Relaxed point defects in TaSi2 (P6422)

Each is one defect in a periodic cell, named by the atoms that it adds and removes. Nearby atoms may have rearranged, and its site needn't be the most stable one. Unless it was free, the lattice is the bulk crystal's, which may come from another functional.

Cu in place of one Ta atom (CuSi48Ta23), relaxed in r2SCAN:
72
Lattice="4.7795 8.2783 0 4.7795 -8.2783 0 0 0 -13.1106" pbc="T T T"
Ta 4.779 -4.139 -13.106
Si 4.781 1.308 -13.09
Si 4.778 6.97 -13.09
Ta 3.614 -6.216 -10.935
Si 6.031 -4.8 -10.92
Si 3.528 -3.478 -10.92
Ta 1.196 -2.072 -10.917
Ta 5.945 -2.062 -10.935
Si 3.555 -0.659 -10.923
Si 8.415 -0.663 -10.914
Si 1.224 0.659 -10.923
Si 5.923 0.663 -10.914
Ta 3.584 2.072 -10.917
Si 6.036 3.474 -10.929
Si 3.523 4.804 -10.929
Ta 5.975 -6.205 -8.728
Si 3.529 -4.809 -8.74
Si 6.03 -3.469 -8.74
Ta 3.584 -2.073 -8.728
Si 1.136 -0.657 -8.737
Si 5.906 -0.662 -8.736
Si 3.644 0.657 -8.737
Si 8.433 0.662 -8.736
Ta 5.974 2.068 -8.738
Si 3.524 3.48 -8.735
Si 6.035 4.798 -8.735
Ta 3.585 6.21 -8.738
Si 4.782 -6.964 -6.551
Ta 4.779 -4.139 -6.554
Si 2.39 -2.835 -6.555
Si 7.169 -2.828 -6.555
Si 4.777 -1.314 -6.551
Ta 2.39 0 -6.555
Ta 7.169 0 -6.555
Si 4.777 1.314 -6.559
Si 2.39 2.835 -6.555
Si 7.169 2.828 -6.555
Ta 4.779 4.139 -6.557
Si 4.782 6.964 -6.559
Ta 3.585 -6.21 -4.372
Si 6.035 -4.798 -4.376
Si 3.524 -3.48 -4.376
Ta 5.974 -2.068 -4.372
Si 3.644 -0.657 -4.374
Si 8.433 -0.662 -4.375
Si 1.136 0.657 -4.374
Si 5.906 0.662 -4.375
Ta 3.584 2.073 -4.383
Si 6.03 3.469 -4.371
Si 3.529 4.809 -4.371
Ta 5.975 6.205 -4.383
Si 3.523 -4.804 -2.181
Si 6.036 -3.474 -2.181
Ta 3.584 -2.072 -2.194
Si 1.224 -0.659 -2.187
Si 5.923 -0.663 -2.196
Si 3.555 0.659 -2.187
Si 8.415 0.663 -2.196
Ta 1.196 2.072 -2.194
Ta 5.945 2.062 -2.176
Si 3.528 3.478 -2.19
Si 6.031 4.8 -2.19
Ta 3.614 6.216 -2.176
Si 4.778 -6.97 -0.02
Si 2.39 -2.872 0
Si 7.169 -2.817 0
Si 4.781 -1.308 -0.02
Cu 2.39 0 0
Ta 7.169 0 0
Si 7.169 2.817 0
Si 2.39 2.872 0
Ta 4.779 4.139 -0.004

Cu in place of one Si atom (CuSi47Ta24), relaxed in r2SCAN:
72
Lattice="4.7795 8.2783 0 4.7795 -8.2783 0 0 0 -13.1106" pbc="T T T"
Ta 7.137 -0.019 -13.108
Si 2.291 2.757 -13.1
Si 1.1 0.68 -10.988
Si 6.002 -4.82 -10.935
Si 3.522 -3.484 -10.919
Ta 5.974 -2.072 -10.928
Si 3.63 -0.652 -10.92
Si 8.428 -0.642 -10.943
Si 5.913 0.656 -10.921
Ta 3.588 2.074 -10.925
Ta 8.335 2.071 -10.86
Si 6.043 3.479 -10.936
Si 3.524 4.793 -10.93
Ta 5.964 6.204 -10.927
Si 1.141 -0.644 -8.76
Ta 5.968 -6.211 -8.739
Si 3.528 -4.789 -8.726
Si 6.033 -3.487 -8.745
Ta 3.58 -2.067 -8.739
Si 5.916 -0.661 -8.74
Si 8.424 0.643 -8.728
Si 3.641 0.656 -8.744
Ta 5.983 2.069 -8.737
Si 3.524 3.483 -8.743
Si 6.026 4.794 -8.741
Ta 3.587 6.204 -8.741
Si 4.779 -6.968 -6.555
Ta 4.779 -4.14 -6.555
Si 2.388 -2.826 -6.554
Si 7.171 -2.826 -6.557
Si 4.779 -1.317 -6.555
Ta 2.393 -0.003 -6.559
Ta 7.166 -0.003 -6.551
Si 4.779 1.311 -6.555
Si 2.391 2.825 -6.559
Si 7.168 2.825 -6.552
Ta 4.779 4.139 -6.555
Si 4.779 6.964 -6.555
Ta 3.591 -6.211 -4.371
Si 6.031 -4.789 -4.385
Si 3.526 -3.487 -4.366
Ta 5.979 -2.067 -4.372
Si 3.643 -0.661 -4.371
Si 8.418 -0.644 -4.351
Si 1.135 0.643 -4.383
Si 5.918 0.656 -4.366
Ta 3.576 2.069 -4.373
Si 6.035 3.483 -4.368
Si 3.533 4.794 -4.37
Ta 5.972 6.204 -4.37
Ta 1.224 2.071 -2.25
Si 3.557 -4.82 -2.175
Si 6.037 -3.484 -2.192
Ta 3.585 -2.072 -2.183
Si 5.929 -0.652 -2.191
Si 1.131 -0.642 -2.168
Si 3.646 0.656 -2.189
Ta 5.971 2.074 -2.186
Si 3.516 3.479 -2.175
Si 6.035 4.793 -2.181
Ta 3.595 6.204 -2.184
Si 8.459 0.68 -2.122
Cu 4.779 -6.909 0
Ta 4.779 -4.081 0
Si 2.379 -2.833 -0.001
Si 7.18 -2.833 0.001
Si 4.779 -1.302 0
Ta 2.422 -0.019 -0.003
Si 4.779 1.325 0
Si 7.268 2.757 -0.011
Ta 4.779 4.131 0
Si 4.779 7.052 0
